Relaxed surfaces of Co3Mn4 (I4/mmm)

Miller indices refer to the conventional cell with roughly a = 2.9 Å, c = 20.1 Å. A slab's termination, or an adsorbate's site, needn't be the most stable one. Unless it was free, the lattice is the bulk crystal's, which may come from another functional.

A (001) slab (6 Co and 8 Mn atoms), relaxed in r2SCAN:
14
Lattice="2.8998 0 0 0 2.8998 0 0 0 32.5698" pbc="T T F"
Mn 0 0 7.12
Co 1.45 1.45 8.514
Mn 0 0 9.924
Co 1.45 1.45 11.323
Mn 0 0 12.719
Co 1.45 1.45 14.136
Mn 0 0 15.518
Mn 1.45 1.45 17.052
Co 0 0 18.434
Mn 1.45 1.45 19.85
Co 0 0 21.247
Mn 1.45 1.45 22.646
Co 0 0 24.056
Mn 1.45 1.45 25.45
